Relaxed crystal structures

Cs2KAuO2 (P42/mnm), relaxed in r2SCAN+rVV10:
{"group": "P4_2/mnm", "cell": {"a": 6.369, "c": 7.762}, "sites": [["Cs", "4d", 0, 0.5, 0.25], ["K", "2a", 0, 0, 0], ["Au", "2b", 0, 0, 0.5], ["O", "4f", 0.2775, 0.2775, 0]]}
